Relaxed surfaces of Ba2La2Th2Al3Ga9N18 (P1)

Miller indices refer to the conventional cell with roughly a = 6.0 Å, b = 6.0 Å, c = 16.2 Å, alpha = 90.0°, beta = 90.0°, gamma = 59.8°. A slab's termination, or an adsorbate's site, needn't be the most stable one. Unless it was free, the lattice is the bulk crystal's, which may come from another functional.

A (010) slab (6 Al, 4 Ba, 18 Ga, 4 La, 36 N and 4 Th atoms), relaxed in PBEsol with the first 30 atoms held:
72
Lattice="5.9571 0 0 -0.0108 16.1661 0 0 0 24.5704" pbc="T T F"
N 3.786 4.693 10.042
N 3.755 10.062 10.136
N 3.565 15.37 10.174
N 0.685 15.834 10.829
La 0.866 2.581 11.199
N 0.905 5.127 11.174
N 0.895 10.886 11.181
Th 0.894 13.451 11.233
Ba 0.88 8.1 11.255
Ga 4.817 0.002 11.383
N 4.513 1.963 11.352
N 4.597 12.773 11.378
Ga 4.899 5.448 11.496
N 4.36 7.272 11.494
Ga 4.898 10.854 11.514
Ga 4.051 2.774 13.057
Ga 4.057 13.55 13.067
N 4.586 15.377 13.092
N 4.382 4.69 13.217
Ga 4.128 8.105 13.176
N 4.454 10.062 13.247
Ba 2.079 0.018 13.275
N 2.088 2.822 13.303
Th 2.095 5.371 13.296
La 2.103 10.655 13.334
N 2.095 13.206 13.316
N 2.263 7.755 13.636
N 5.149 1.908 14.426
N 5.311 7.235 14.389
N 5.129 12.727 14.511
N 1.492 15.485 7.791
Ba 4.823 16.108 7.805
N 1.262 4.751 8.092
Th 4.995 5.201 8.108
N 5.131 2.715 8.222
Ga 1.041 2.897 8.197
N 1.186 10.035 8.232
La 5.002 10.824 8.155
Ga 1.14 13.741 8.178
Ga 1.064 8.187 8.264
N 5.308 7.423 8.498
N 5.358 13.056 8.499
N 2.206 1.884 9.245
N 2.362 7.227 9.167
N 2.268 12.691 9.326
Al 1.981 16.141 9.474
Al 2.06 5.456 9.644
Ga 3.88 2.724 9.709
Al 2.054 10.849 9.679
Ga 3.927 13.558 9.738
Ga 3.931 8.08 9.796
Al 4.983 16.154 14.743
Al 5.004 5.469 14.8
Al 5.043 10.833 14.833
Ga 0.927 2.776 14.886
Ga 0.924 13.568 14.908
Ga 0.975 8.075 15.078
N 0.682 4.676 15.228
N 0.729 10.054 15.306
N 0.585 15.393 15.379
N 3.597 5.01 15.989
N 3.63 15.527 15.968
N 3.776 10.819 16.211
Ga 1.943 0.122 16.276
N 1.85 1.979 16.389
La 3.974 2.778 16.412
Ga 1.861 5.674 16.367
Ga 1.925 11.025 16.354
Th 3.949 13.312 16.438
N 1.734 12.888 16.547
Ba 4.117 8.058 16.747
N 1.537 7.424 16.816

A (110) slab (6 Al, 4 Ba, 18 Ga, 4 La, 36 N and 4 Th atoms), relaxed in PBEsol with the first 30 atoms held:
72
Lattice="5.9612 0 0 -0.0246 16.1661 0 0 0 24.3075" pbc="T T F"
N 3.763 3.461 9.945
N 2.255 11.495 9.944
N 2.327 6.124 9.994
N 3.68 14.281 9.999
N 2.268 0.808 10.19
N 3.739 8.953 10.161
N 5.193 0.811 10.769
N 0.758 8.911 10.791
N 5.246 6.119 10.95
N 5.171 11.487 11.021
N 0.701 14.22 10.991
N 0.787 3.411 11.056
Ga 0.902 0.016 11.237
Ga 4.944 2.638 11.245
Ga 1.051 5.33 11.249
Ga 5.055 8.081 11.208
Ga 4.908 13.409 11.237
Ga 1.027 10.737 11.254
Ba 4.154 0.007 13.073
N 1.343 0.351 13.104
Th 1.794 2.735 13.08
N 4.197 2.985 13.073
N 1.744 5.3 13.105
La 4.212 5.536 13.07
Ba 1.795 8.086 13.053
N 4.548 8.436 13.055
Th 4.165 10.82 13.079
N 1.732 11.059 13.114
N 4.163 13.369 13.069
La 1.729 13.605 13.067
Ba 4.346 8.214 7.636
Ba 1.47 0.146 7.735
N 1.584 8.512 7.82
N 4.291 0.497 7.888
N 1.003 13.287 7.937
La 4.702 13.52 7.931
Th 4.743 2.763 7.973
N 1.055 3.001 8.01
N 4.837 5.261 7.969
La 1.147 5.503 7.977
Th 1.101 10.787 8.071
N 4.797 11.067 8.05
Al 3.915 0.036 9.71
Ga 1.943 2.641 9.737
Al 4.059 5.331 9.712
Ga 2.062 8.092 9.713
Ga 1.898 13.426 9.697
Al 4.017 10.734 9.754
Al 1.045 5.329 14.943
Al 0.903 0.023 14.986
Ga 5.129 8.097 15.01
Al 1.009 10.761 14.998
Ga 4.982 13.413 14.977
Ga 5.029 2.669 15.054
N 5.316 6.148 15.144
N 5.226 11.49 15.131
N 0.846 3.467 15.158
N 0.743 14.297 15.167
N 5.235 0.811 15.343
N 0.837 8.953 15.325
N 2.216 0.826 16.037
N 2.284 6.219 15.997
Ga 3.913 5.368 16.144
N 2.227 11.618 16.101
Ga 2.12 13.447 16.144
N 3.758 14.291 16.143
Ga 2.202 2.647 16.2
N 3.825 3.539 16.245
Ga 2.198 8.047 16.171
N 3.84 8.899 16.176
Ga 3.848 10.725 16.196
Ga 3.821 16.127 16.192

A (1-10) slab (12 Al, 8 Ba, 36 Ga, 8 La, 72 N and 8 Th atoms), relaxed in PBEsol with the first 72 atoms held:
144
Lattice="10.3066 0 0 -0.0268 16.1661 0 0 0 26.3575" pbc="T T F"
N 7.239 1.903 10.881
N 3.077 1.965 10.882
N 7.392 7.231 10.932
N 2.868 7.274 10.93
N 7.167 12.722 10.948
N 3.125 12.775 10.95
Ga 3.327 0.004 11.061
Al 6.995 0.007 11.06
Ga 3.335 5.45 11.201
Al 6.98 5.451 11.198
Ga 3.321 10.856 11.218
Al 6.961 10.867 11.217
Ba 0.01 0.017 11.329
N 0.001 2.82 11.358
Th 0.007 5.37 11.356
La -0.01 10.654 11.396
N -0.011 13.204 11.376
N 5.168 15.839 11.499
N 10.287 7.754 11.736
La 5.154 2.585 11.905
N 5.197 5.131 11.904
N 5.178 10.89 11.907
Ba 5.131 8.104 11.963
Th 5.149 13.455 11.953
Ga 1.824 2.774 12.127
Ga 8.477 2.779 12.106
Ga 8.467 13.549 12.126
Ga 1.812 13.55 12.143
Ga 8.439 8.107 12.245
Ga 1.824 8.105 12.271
N 2.028 4.691 12.432
N 8.258 4.7 12.366
N 8.178 10.069 12.433
N 2.256 15.378 12.429
N 7.989 15.377 12.373
N 2.069 10.063 12.496
N 2.09 1.908 13.861
N 8.235 1.97 13.862
N 2.243 7.235 13.912
N 8.026 7.278 13.911
N 2.018 12.727 13.928
N 8.283 12.78 13.931
Al 1.846 0.012 14.04
Ga 8.484 0.008 14.041
Al 1.832 5.456 14.179
Ga 8.493 5.454 14.182
Al 1.812 10.871 14.197
Ga 8.478 10.861 14.198
Ba 5.167 0.021 14.309
N 5.159 2.825 14.338
Th 5.165 5.374 14.337
La 5.148 10.659 14.376
N 5.146 13.209 14.357
N 0.019 15.843 14.48
N 5.138 7.758 14.716
La 0.005 2.59 14.886
N 0.048 5.136 14.884
Ba 10.289 8.109 14.944
N 0.03 10.895 14.888
Th 0 13.46 14.934
Ga 3.328 2.783 15.086
Ga 6.981 2.779 15.108
Ga 3.319 13.554 15.107
Ga 6.969 13.555 15.123
Ga 3.291 8.111 15.226
N 3.109 4.705 15.346
Ga 6.982 8.11 15.251
N 7.186 4.695 15.413
N 3.029 10.073 15.413
N 2.84 15.381 15.353
N 7.414 15.382 15.41
N 7.227 10.067 15.477
Ba 0.002 8.401 7.122
N 2.178 7.418 7.805
N 8.101 7.449 7.799
N 2.059 1.963 7.967
N 8.288 2.028 7.96
N 1.985 12.634 8.082
N 8.35 12.699 8.091
Ba 5.169 0.221 8.166
La 5.157 10.898 8.309
Al 1.75 0.254 8.371
Ga 8.591 0.269 8.372
Th 5.159 5.307 8.408
N 0.018 15.795 8.46
La 0.032 2.869 8.667
N 5.163 2.95 8.666
Ga 8.578 5.93 8.685
Al 1.757 5.951 8.718
Al 1.786 10.949 8.657
Ga 8.531 10.958 8.668
N 5.158 13.07 8.732
N 0.037 10.532 8.917
Th 0.031 13.503 8.863
N 0.047 5.291 8.972
N 5.144 7.463 8.958
Ga 3.292 2.811 9.141
Ga 3.333 13.532 9.139
Ga 7.03 2.808 9.169
Ga 3.311 8.088 9.194
Ga 6.98 8.079 9.228
Ga 6.977 13.545 9.165
N 2.912 15.394 9.261
N 7.337 15.42 9.333
N 3.033 4.763 9.356
N 7.253 4.752 9.432
N 3.194 10.056 9.4
N 7.087 10.057 9.47
N 7.061 1.91 16.914
N 3.25 1.967 16.909
N 7.239 12.791 16.948
N 3.002 7.329 17.038
N 7.334 7.263 17.029
N 3.064 12.846 16.95
Al 6.968 5.438 17.148
Al 6.998 10.906 17.145
Ga 3.317 16.146 17.078
Al 6.961 16.147 17.078
Ga 3.354 5.448 17.151
Ga 3.3 10.892 17.154
N 10.297 2.405 17.347
N -0.014 13.32 17.334
N 5.172 15.54 17.3
Th 10.293 5.421 17.414
N 5.191 4.979 17.534
La -0.008 10.912 17.587
N 5.181 11.013 17.581
Ga 1.784 2.87 17.669
Ga 8.499 2.869 17.664
Ga 1.723 14 17.69
Ga 8.545 13.999 17.66
N -0.009 7.696 17.79
Ga 8.537 8.353 17.939
Th 5.148 13.395 17.914
Ga 1.747 8.345 17.958
La 5.152 2.816 18.054
N 1.963 4.616 18.224
N 8.303 4.617 18.201
Ba 5.159 8.309 18.184
N 8.221 10.113 18.309
N 2.039 10.105 18.363
N 2.189 15.548 18.524
N 8.045 15.54 18.479
Ba 10.287 0.334 19.149

A (100) slab (6 Al, 4 Ba, 18 Ga, 4 La, 36 N and 4 Th atoms), relaxed in PBEsol with the first 29 atoms held:
72
Lattice="5.9493 0 0 -0.0355 16.1661 0 0 0 24.6078" pbc="T T F"
N 5.074 4.685 10.12
N 5.074 10.057 10.2
N 5.265 15.373 10.24
N 2.302 15.835 10.895
La 2.096 2.581 11.228
N 2.11 10.886 11.249
N 2.132 5.128 11.25
Ba 2.043 8.1 11.271
Th 2.06 13.451 11.276
Al 4.115 0.004 11.416
N 4.414 1.901 11.385
N 4.311 12.72 11.417
Al 4.029 5.449 11.534
N 4.518 7.229 11.511
Al 3.999 10.864 11.544
Ga 4.872 2.776 13.066
Ga 4.845 13.546 13.088
N 4.306 15.373 13.064
N 4.55 4.697 13.184
Ga 4.765 8.103 13.173
N 4.444 10.065 13.206
Ba 0.906 0.015 13.313
N 0.881 2.818 13.336
Th 0.885 5.367 13.341
La 0.847 10.652 13.37
N 0.853 13.202 13.355
N 0.67 7.751 13.657
N 3.573 7.273 14.407
N 3.783 1.965 14.465
N 1.463 15.501 7.753
Ba 4.089 16.131 7.832
N 1.717 4.776 8.056
Th 3.945 5.214 8.138
Ga 1.927 2.919 8.204
N 1.772 10.049 8.189
La 3.916 10.832 8.173
Ga 1.813 13.758 8.192
N 3.789 2.723 8.255
Ga 1.88 8.197 8.265
N 3.579 7.424 8.523
N 3.537 13.055 8.537
N 0.566 7.269 9.175
N 0.76 1.941 9.276
N 0.68 12.751 9.366
Ga 0.954 16.138 9.508
Ga 0.912 5.46 9.688
Ga 0.889 10.85 9.711
Ga 5.017 2.722 9.757
Ga 4.937 8.08 9.837
Ga 4.952 13.563 9.786
N 3.786 12.774 14.618
Ga 3.921 5.465 14.846
Ga 3.902 16.136 14.789
Ga 2.015 2.761 14.932
Ga 3.859 10.797 14.883
Ga 1.993 13.554 14.978
Ga 1.939 8.063 15.128
N 2.246 4.658 15.316
N 2.155 10.041 15.372
N 2.295 15.381 15.456
N 5.378 4.984 16.06
N 5.29 15.48 16.066
Al 1.012 0.094 16.301
N 5.167 10.774 16.31
N 1.086 1.9 16.386
La 4.926 2.76 16.448
Al 1.106 5.638 16.397
Al 1.011 11.004 16.396
Th 4.926 13.274 16.533
N 1.191 12.807 16.588
N 1.397 7.349 16.829
Ba 4.772 8.027 16.78
